Relaxed structures from a DFT study of the reaction N-BCl2* + N2H4 → N-BCl(NHNH2)* + HCl (co-reactant's ligand exchange; following N-H* + BCl3 → N-BCl2* + HCl; the grafted B is bonded to one NH of the surface) on β-Si3N4(0001) with 6.0 NH2 and 6.0 NH per nm²

They can include metastable forms and reference structures, such as a clean host or a free molecule. Learned potentials proposed many of the starting structures, and made any amorphous part.

A slab (BClH47N71Si45), relaxed in r2SCAN+rVV10 with the first 60 atoms held:
165
Lattice="13.1581 0 0 -6.5791 11.3953 0 0 0 25" pbc="T T F"
H 10.907 0.976 6
H 6.859 1.361 6
H 1.971 1.461 6
H 4.328 4.775 6
H 0.28 5.159 6
H 8.55 5.26 6
H -2.251 8.573 6
H 6.859 8.958 6
H 1.971 9.058 6
H 4.546 1.866 6.36
H -0.657 2.727 6.36
H 9.268 3.005 6.359
H -2.033 5.664 6.36
H 5.922 6.525 6.36
H 2.69 6.803 6.359
H 4.546 9.463 6.36
H -0.657 10.323 6.36
H -3.89 10.602 6.359
N 8.772 0 7.197
Si 10.487 0.212 7.197
Si 7.731 1.378 7.197
Si 1.52 2.207 7.197
N -0.203 2.392 7.197
N 4.609 2.426 7.197
N 8.752 2.779 7.197
N 2.193 3.798 7.197
Si 3.908 4.011 7.197
Si 1.152 5.177 7.197
Si 8.099 6.006 7.197
N -1.97 6.225 7.197
N 6.376 6.19 7.197
N 2.173 6.577 7.197
N -4.386 7.597 7.197
Si -2.672 7.809 7.197
Si 7.731 8.975 7.197
Si 1.52 9.804 7.197
N -0.203 9.989 7.197
N 4.609 10.023 7.197
N -4.406 10.375 7.197
N 4.386 0 8.649
N 10.985 1.02 8.649
N 1.97 1.372 8.649
N 6.782 1.406 8.649
Si 5.059 1.591 8.649
Si -1.152 2.42 8.649
Si 9.251 3.586 8.649
N -2.193 3.798 8.649
N 4.406 4.818 8.649
N 0.203 5.205 8.649
N 8.549 5.171 8.649
Si -1.52 5.39 8.649
Si 5.427 6.218 8.649
Si 2.672 7.384 8.649
N 4.386 7.597 8.649
N -2.173 8.617 8.649
N 1.97 8.969 8.649
N 6.782 9.003 8.649
Si 5.059 9.188 8.649
Si -1.152 10.017 8.649
Si -3.908 11.183 8.649
Si 10.489 0.203 10.102
Si 7.738 1.389 10.101
Si 1.505 2.207 10.103
N -0.219 2.394 10.095
N 4.612 2.411 10.092
N 8.761 2.791 10.093
N 2.191 3.799 10.132
Si 3.912 3.997 10.1
Si 1.158 5.19 10.103
Si 8.087 6.007 10.102
N -1.961 6.212 10.095
N 6.361 6.191 10.094
N 2.183 6.591 10.096
N -4.386 7.597 10.13
Si -2.664 7.798 10.104
Si 7.739 8.986 10.1
Si 1.504 9.801 10.108
N -0.22 9.984 10.098
N 4.615 10.01 10.094
N -4.4 10.389 10.095
N 2.191 11.391 10.129
N 6.792 1.423 11.548
Si 5.075 1.579 11.549
N 10.985 1.007 11.552
N 1.948 1.374 11.557
Si -1.166 2.409 11.556
Si 9.246 3.602 11.555
N -2.193 3.801 11.648
N 4.411 4.8 11.555
N 0.217 5.23 11.561
N 8.531 5.176 11.555
Si -1.506 5.388 11.559
Si 5.418 6.205 11.553
Si 2.671 7.401 11.554
N -2.171 8.597 11.561
N 1.942 8.968 11.574
N 6.795 9.013 11.554
Si 5.077 9.189 11.552
Si -1.165 10.001 11.561
Si -3.914 11.197 11.557
N -2.196 11.389 11.645
N 4.39 7.599 11.655
N -0.161 2.418 12.938
N 4.552 2.439 12.926
N 8.745 2.733 12.935
N 6.422 6.215 12.937
N -2.021 6.251 12.94
N 2.211 6.505 12.945
N -0.166 10.018 12.95
N 4.568 10.068 12.927
N -4.409 10.322 12.941
Si 10.467 0.243 13.021
Si 7.71 1.374 13.02
Si 1.532 2.205 13.022
Si 3.896 4.005 13.007
Si 1.144 5.157 13.023
Si 8.119 6.002 13.022
Si -2.684 7.824 13.027
Si 7.722 8.958 13.016
Si 1.526 9.828 13.033
N 8.763 0.012 13.162
N 2.192 3.795 13.18
N 8.766 7.596 13.186
H 3.025 6.347 13.542
H 4.153 1.806 13.617
H 9.493 2.69 13.627
H -0.51 3.078 13.631
H -2.425 5.617 13.628
H 6.089 6.899 13.613
H 4.229 9.437 13.645
H -3.65 10.272 13.621
H -0.511 10.698 13.627
H 2.114 7.953 14.23
N 10.893 1.127 14.434
N 6.703 1.301 14.407
N 2.096 1.379 14.43
N 4.351 4.892 14.425
N 0.147 5.104 14.429
N 8.673 5.175 14.431
N -2.25 8.725 14.433
N 6.707 8.903 14.429
N 2.049 8.952 14.439
H 5.338 5.095 14.525
H 1.794 0.425 14.564
H 11.867 1.324 14.609
H 6.049 2.049 14.577
H 8.364 4.224 14.572
H -0.508 5.861 14.564
H -1.272 8.93 14.583
H 6.126 9.718 14.584
H 10.401 0.851 15.274
H 7.142 0.964 15.251
H 2.031 1.91 15.286
H 3.989 4.484 15.278
H 0.641 4.892 15.285
H 8.621 5.711 15.286
H 4.811 7.74 15.327
H -2.694 8.417 15.286
H 7.219 8.675 15.272
H 3.549 6.765 15.69
B 2.502 9.327 15.721
N 4.169 7.47 16.071
N 3.436 8.608 16.487
Cl 1.905 10.811 16.582
H 3.631 8.856 17.443

A slab (BClH47N71Si45), relaxed in r2SCAN+rVV10 with the first 60 atoms held:
165
Lattice="13.1581 0 0 -6.5791 11.3953 0 0 0 25" pbc="T T F"
H 10.907 0.976 6
H 6.859 1.361 6
H 1.971 1.461 6
H 4.328 4.775 6
H 0.28 5.159 6
H 8.55 5.26 6
H -2.251 8.573 6
H 6.859 8.958 6
H 1.971 9.058 6
H 4.546 1.866 6.36
H -0.657 2.727 6.36
H 9.268 3.005 6.359
H -2.033 5.664 6.36
H 5.922 6.525 6.36
H 2.69 6.803 6.359
H 4.546 9.463 6.36
H -0.657 10.323 6.36
H -3.89 10.602 6.359
N 8.772 0 7.197
Si 10.487 0.212 7.197
Si 7.731 1.378 7.197
Si 1.52 2.207 7.197
N -0.203 2.392 7.197
N 4.609 2.426 7.197
N 8.752 2.779 7.197
N 2.193 3.798 7.197
Si 3.908 4.011 7.197
Si 1.152 5.177 7.197
Si 8.099 6.006 7.197
N -1.97 6.225 7.197
N 6.376 6.19 7.197
N 2.173 6.577 7.197
N -4.386 7.597 7.197
Si -2.672 7.809 7.197
Si 7.731 8.975 7.197
Si 1.52 9.804 7.197
N -0.203 9.989 7.197
N 4.609 10.023 7.197
N -4.406 10.375 7.197
N 4.386 0 8.649
N 10.985 1.02 8.649
N 1.97 1.372 8.649
N 6.782 1.406 8.649
Si 5.059 1.591 8.649
Si -1.152 2.42 8.649
Si 9.251 3.586 8.649
N -2.193 3.798 8.649
N 4.406 4.818 8.649
N 0.203 5.205 8.649
N 8.549 5.171 8.649
Si -1.52 5.39 8.649
Si 5.427 6.218 8.649
Si 2.672 7.384 8.649
N 4.386 7.597 8.649
N -2.173 8.617 8.649
N 1.97 8.969 8.649
N 6.782 9.003 8.649
Si 5.059 9.188 8.649
Si -1.152 10.017 8.649
Si -3.908 11.183 8.649
N 8.773 -0.001 10.138
Si 10.495 0.202 10.107
Si 7.738 1.391 10.104
Si 1.505 2.208 10.102
N -0.22 2.391 10.094
N 4.619 2.414 10.095
N 8.761 2.791 10.095
N 2.193 3.799 10.13
Si 3.915 3.998 10.102
Si 1.159 5.189 10.102
Si 8.086 6.006 10.103
N -1.962 6.212 10.094
N 6.361 6.19 10.094
N 2.182 6.59 10.093
N -4.386 7.597 10.131
Si -2.666 7.797 10.102
Si 7.738 8.987 10.102
Si 1.505 9.804 10.103
N -0.219 9.99 10.093
N 4.616 10.01 10.096
N -4.4 10.389 10.094
Si -1.171 10.01 11.549
N 4.382 0.004 11.642
N 10.995 0.998 11.567
N 1.949 1.377 11.556
N 6.798 1.42 11.559
Si 5.077 1.588 11.557
Si -1.163 2.411 11.557
Si 9.246 3.601 11.558
N -2.193 3.799 11.648
N 4.415 4.799 11.556
N 0.217 5.223 11.557
N 8.531 5.174 11.557
Si -1.504 5.387 11.557
Si 5.419 6.203 11.555
Si 2.672 7.398 11.551
N 4.389 7.595 11.645
N -2.17 8.601 11.555
N 1.945 8.968 11.561
N 6.796 9.017 11.557
Si 5.077 9.181 11.554
Si -3.914 11.201 11.555
N -0.149 2.446 12.932
N 4.566 2.453 12.938
N 8.757 2.719 12.938
N 6.425 6.221 12.936
N -2.018 6.253 12.936
N 2.199 6.508 12.934
N -0.166 10.036 12.926
N 4.551 10.041 12.935
N -4.405 10.324 12.936
Si 10.486 0.228 13.038
Si 7.719 1.366 13.029
Si 1.543 2.212 13.02
Si 3.904 4.024 13.022
Si 1.148 5.157 13.018
Si 8.119 6.008 13.022
Si -2.68 7.827 13.022
Si 7.726 8.962 13.02
Si 1.518 9.813 13.015
N 2.2 3.799 13.182
N -4.385 7.599 13.185
N 2.194 11.391 13.207
H 4.158 1.82 13.626
H 9.505 2.685 13.63
H -0.477 3.141 13.603
H -2.426 5.621 13.624
H 2.982 6.412 13.584
H 6.077 6.887 13.624
H -3.652 10.288 13.623
H -0.518 10.695 13.619
H 4.233 9.4 13.654
H 1.77 7.89 14.259
N 10.971 1.127 14.423
N 6.716 1.3 14.428
N 2.096 1.377 14.426
H 11.936 1.43 14.42
N 4.337 4.937 14.419
N 0.151 5.107 14.426
N 8.679 5.177 14.428
N -2.235 8.727 14.427
N 1.916 8.884 14.424
N 6.73 8.903 14.434
H -0.511 5.862 14.546
H 1.775 0.43 14.565
H 6.051 2.044 14.576
H 8.367 4.228 14.575
H 5.31 5.15 14.581
H -1.253 8.915 14.573
H 6.117 9.688 14.604
H 10.702 0.811 15.347
H 7.139 0.992 15.291
H 2.036 1.915 15.28
H 3.852 4.704 15.273
H 0.657 4.935 15.284
H 8.645 5.715 15.282
H -2.674 8.411 15.281
H 7.236 8.654 15.273
H 2.387 11.276 15.39
B 2.295 9.249 15.728
N 2.44 10.593 16.135
Cl 2.648 7.964 16.943
N 3.192 11.071 17.243
H 3.853 10.346 17.504
H 2.564 11.167 18.036

A slab (BClH47N71Si45), relaxed in r2SCAN+rVV10 with the first 60 atoms held:
165
Lattice="13.1581 0 0 -6.5791 11.3953 0 0 0 25" pbc="T T F"
H 10.907 0.976 6
H 6.859 1.361 6
H 1.971 1.461 6
H 4.328 4.775 6
H 0.28 5.159 6
H 8.55 5.26 6
H -2.251 8.573 6
H 6.859 8.958 6
H 1.971 9.058 6
H 4.546 1.866 6.36
H -0.657 2.727 6.36
H 9.268 3.005 6.359
H -2.033 5.664 6.36
H 5.922 6.525 6.36
H 2.69 6.803 6.359
H 4.546 9.463 6.36
H -0.657 10.323 6.36
H -3.89 10.602 6.359
N 8.772 0 7.197
Si 10.487 0.212 7.197
Si 7.731 1.378 7.197
Si 1.52 2.207 7.197
N -0.203 2.392 7.197
N 4.609 2.426 7.197
N 8.752 2.779 7.197
N 2.193 3.798 7.197
Si 3.908 4.011 7.197
Si 1.152 5.177 7.197
Si 8.099 6.006 7.197
N -1.97 6.225 7.197
N 6.376 6.19 7.197
N 2.173 6.577 7.197
N -4.386 7.597 7.197
Si -2.672 7.809 7.197
Si 7.731 8.975 7.197
Si 1.52 9.804 7.197
N -0.203 9.989 7.197
N 4.609 10.023 7.197
N -4.406 10.375 7.197
N 4.386 0 8.649
N 10.985 1.02 8.649
N 1.97 1.372 8.649
N 6.782 1.406 8.649
Si 5.059 1.591 8.649
Si -1.152 2.42 8.649
Si 9.251 3.586 8.649
N -2.193 3.798 8.649
N 4.406 4.818 8.649
N 0.203 5.205 8.649
N 8.549 5.171 8.649
Si -1.52 5.39 8.649
Si 5.427 6.218 8.649
Si 2.672 7.384 8.649
N 4.386 7.597 8.649
N -2.173 8.617 8.649
N 1.97 8.969 8.649
N 6.782 9.003 8.649
Si 5.059 9.188 8.649
Si -1.152 10.017 8.649
Si -3.908 11.183 8.649
Si 10.49 0.201 10.102
Si 7.738 1.39 10.102
Si 1.506 2.208 10.102
N -0.219 2.393 10.094
N 4.615 2.413 10.094
N 8.761 2.792 10.094
N 2.192 3.8 10.133
Si 3.913 3.998 10.101
Si 1.158 5.189 10.103
Si 8.087 6.007 10.102
N -1.961 6.212 10.096
N 6.361 6.19 10.095
N 2.181 6.591 10.094
N -4.386 7.597 10.131
Si -2.664 7.797 10.103
Si 7.738 8.987 10.102
Si 1.504 9.802 10.106
N -0.22 9.986 10.096
N 4.615 10.009 10.096
N -4.4 10.389 10.094
N 2.191 11.392 10.129
N 4.383 -0.001 11.643
N 10.988 1.003 11.553
N 1.951 1.376 11.556
N 6.794 1.425 11.552
Si 5.077 1.584 11.553
Si -1.165 2.406 11.554
Si 9.246 3.602 11.557
N -2.192 3.799 11.65
N 4.411 4.801 11.557
N 0.217 5.225 11.559
N 8.532 5.176 11.556
Si -1.505 5.386 11.559
Si 5.419 6.206 11.556
Si 2.669 7.401 11.551
N -2.168 8.599 11.559
N 1.943 8.969 11.572
N 6.794 9.014 11.556
Si 5.076 9.186 11.556
Si -1.166 10.006 11.557
Si -3.913 11.198 11.555
N 4.387 7.597 11.653
N -0.156 2.415 12.933
N 4.561 2.445 12.934
N 8.747 2.732 12.939
N 6.422 6.218 12.939
N -2.018 6.252 12.941
N 2.2 6.501 12.936
N -0.165 10.031 12.94
N 4.56 10.058 12.933
N -4.408 10.323 12.938
Si 10.472 0.238 13.022
Si 7.714 1.373 13.024
Si 1.537 2.201 13.022
Si 3.9 4.012 13.014
Si 1.143 5.148 13.021
Si 8.119 6.006 13.021
Si -2.681 7.826 13.024
Si 7.723 8.96 13.02
Si 1.526 9.833 13.026
N 8.769 0.011 13.164
N 2.195 3.792 13.186
N -4.387 7.597 13.184
H 4.161 1.81 13.623
H 9.498 2.687 13.627
H -0.516 3.066 13.627
H -2.444 5.619 13.618
H 3.002 6.373 13.555
H 6.085 6.898 13.619
H -3.652 10.28 13.621
H -0.51 10.709 13.62
H 4.228 9.427 13.655
H 1.923 7.918 14.191
N 10.909 1.131 14.429
N 6.718 1.29 14.422
N 2.096 1.375 14.431
N 4.353 4.91 14.43
N 0.161 5.101 14.432
N 8.68 5.178 14.429
N -2.244 8.729 14.429
N 1.978 8.914 14.427
N 6.72 8.893 14.43
H 5.344 5.096 14.526
H 1.789 0.425 14.576
H 11.889 1.308 14.589
H 6.065 2.036 14.603
H 8.373 4.227 14.574
H -0.557 5.787 14.599
H -1.266 8.936 14.575
H 6.101 9.674 14.598
H 10.441 0.817 15.27
H 7.176 0.959 15.26
H 2.062 1.912 15.286
H 3.983 4.508 15.283
H 0.526 4.679 15.271
H 8.634 5.717 15.283
H -2.688 8.425 15.284
H 7.216 8.641 15.274
H 1.714 6.468 15.847
H 3.334 6.606 15.765
B 2.171 9.141 15.802
N 2.536 6.737 16.382
Cl 2.109 10.783 16.564
N 2.429 8.108 16.723
H 2.516 8.271 17.711

A slab (BClH47N71Si45), relaxed in r2SCAN+rVV10 with the first 60 atoms held:
165
Lattice="13.1581 0 0 -6.5791 11.3953 0 0 0 25" pbc="T T F"
H 10.907 0.976 6
H 6.859 1.361 6
H 1.971 1.461 6
H 4.328 4.775 6
H 0.28 5.159 6
H 8.55 5.26 6
H -2.251 8.573 6
H 6.859 8.958 6
H 1.971 9.058 6
H 4.546 1.866 6.36
H -0.657 2.727 6.36
H 9.268 3.005 6.359
H -2.033 5.664 6.36
H 5.922 6.525 6.36
H 2.69 6.803 6.359
H 4.546 9.463 6.36
H -0.657 10.323 6.36
H -3.89 10.602 6.359
N 8.772 0 7.197
Si 10.487 0.212 7.197
Si 7.731 1.378 7.197
Si 1.52 2.207 7.197
N -0.203 2.392 7.197
N 4.609 2.426 7.197
N 8.752 2.779 7.197
N 2.193 3.798 7.197
Si 3.908 4.011 7.197
Si 1.152 5.177 7.197
Si 8.099 6.006 7.197
N -1.97 6.225 7.197
N 6.376 6.19 7.197
N 2.173 6.577 7.197
N -4.386 7.597 7.197
Si -2.672 7.809 7.197
Si 7.731 8.975 7.197
Si 1.52 9.804 7.197
N -0.203 9.989 7.197
N 4.609 10.023 7.197
N -4.406 10.375 7.197
N 4.386 0 8.649
N 10.985 1.02 8.649
N 1.97 1.372 8.649
N 6.782 1.406 8.649
Si 5.059 1.591 8.649
Si -1.152 2.42 8.649
Si 9.251 3.586 8.649
N -2.193 3.798 8.649
N 4.406 4.818 8.649
N 0.203 5.205 8.649
N 8.549 5.171 8.649
Si -1.52 5.39 8.649
Si 5.427 6.218 8.649
Si 2.672 7.384 8.649
N 4.386 7.597 8.649
N -2.173 8.617 8.649
N 1.97 8.969 8.649
N 6.782 9.003 8.649
Si 5.059 9.188 8.649
Si -1.152 10.017 8.649
Si -3.908 11.183 8.649
Si 10.489 0.2 10.1
Si 7.738 1.39 10.102
Si 1.507 2.209 10.102
N -0.218 2.393 10.095
N 4.614 2.413 10.093
N 8.761 2.791 10.094
N 2.192 3.8 10.132
Si 3.913 3.998 10.101
Si 1.157 5.19 10.105
Si 8.086 6.007 10.102
N -1.96 6.21 10.097
N 6.361 6.189 10.095
N 2.18 6.591 10.092
N -4.385 7.597 10.13
Si -2.663 7.797 10.104
Si 7.739 8.987 10.102
Si 1.504 9.802 10.106
N -0.22 9.986 10.096
N 4.615 10.009 10.095
N -4.4 10.39 10.095
N 2.191 11.392 10.127
Si 2.672 7.402 11.547
N 4.382 -0.001 11.643
N 10.984 1.003 11.553
N 1.95 1.377 11.557
N 6.794 1.424 11.551
Si 5.076 1.584 11.552
Si -1.168 2.405 11.551
Si 9.245 3.601 11.557
N 4.411 4.8 11.557
N 0.218 5.225 11.565
N 8.532 5.176 11.556
Si -1.503 5.385 11.561
Si 5.418 6.205 11.555
N 4.389 7.598 11.649
N -2.167 8.597 11.559
N 1.944 8.97 11.57
N 6.796 9.015 11.556
Si 5.077 9.185 11.555
Si -1.166 10.006 11.557
Si -3.915 11.199 11.556
N -2.193 3.798 11.653
N -0.156 2.405 12.929
N 4.561 2.447 12.933
N 8.746 2.73 12.938
N -2.025 6.246 12.945
N 6.421 6.216 12.939
N 2.205 6.502 12.925
N -0.165 10.031 12.939
N 4.561 10.056 12.934
N -4.409 10.324 12.94
Si 10.47 0.234 13.021
Si 7.713 1.37 13.024
Si 1.539 2.202 13.024
Si 3.899 4.014 13.016
Si 1.15 5.154 13.031
Si 8.116 6.007 13.02
Si -2.682 7.826 13.025
Si 7.723 8.96 13.021
Si 1.526 9.829 13.027
N 8.768 0.009 13.165
N 2.194 3.791 13.187
N 8.77 7.597 13.183
H 4.17 1.811 13.626
H 9.493 2.694 13.631
H -2.486 5.616 13.603
H 2.995 6.391 13.561
H 6.081 6.893 13.622
H -3.654 10.283 13.624
H -0.513 10.703 13.622
H -0.572 2.967 13.662
H 4.22 9.425 13.652
H 1.903 7.91 14.195
N 10.913 1.118 14.437
N 6.718 1.291 14.422
N 2.086 1.38 14.437
N 4.35 4.911 14.431
N 8.681 5.178 14.427
N -2.242 8.729 14.429
N 1.974 8.905 14.426
N 6.721 8.89 14.43
H 5.338 5.09 14.545
N 0.254 5.232 14.495
H -0.602 5.766 14.529
H 1.787 0.43 14.597
H 11.899 1.216 14.628
H 6.068 2.039 14.608
H 8.363 4.23 14.574
H -1.262 8.925 14.574
H 6.093 9.663 14.598
H 0.269 4.469 15.151
H 10.414 0.805 15.261
H 7.17 0.948 15.258
H 2.105 1.922 15.288
H 3.95 4.539 15.284
H 8.634 5.718 15.28
H -2.68 8.416 15.284
H 7.214 8.637 15.276
H 3.305 6.616 15.773
B 2.133 9.124 15.808
H 1.687 6.404 15.879
N 2.508 6.72 16.396
Cl 2.071 10.77 16.568
N 2.361 8.09 16.732
H 2.445 8.259 17.719
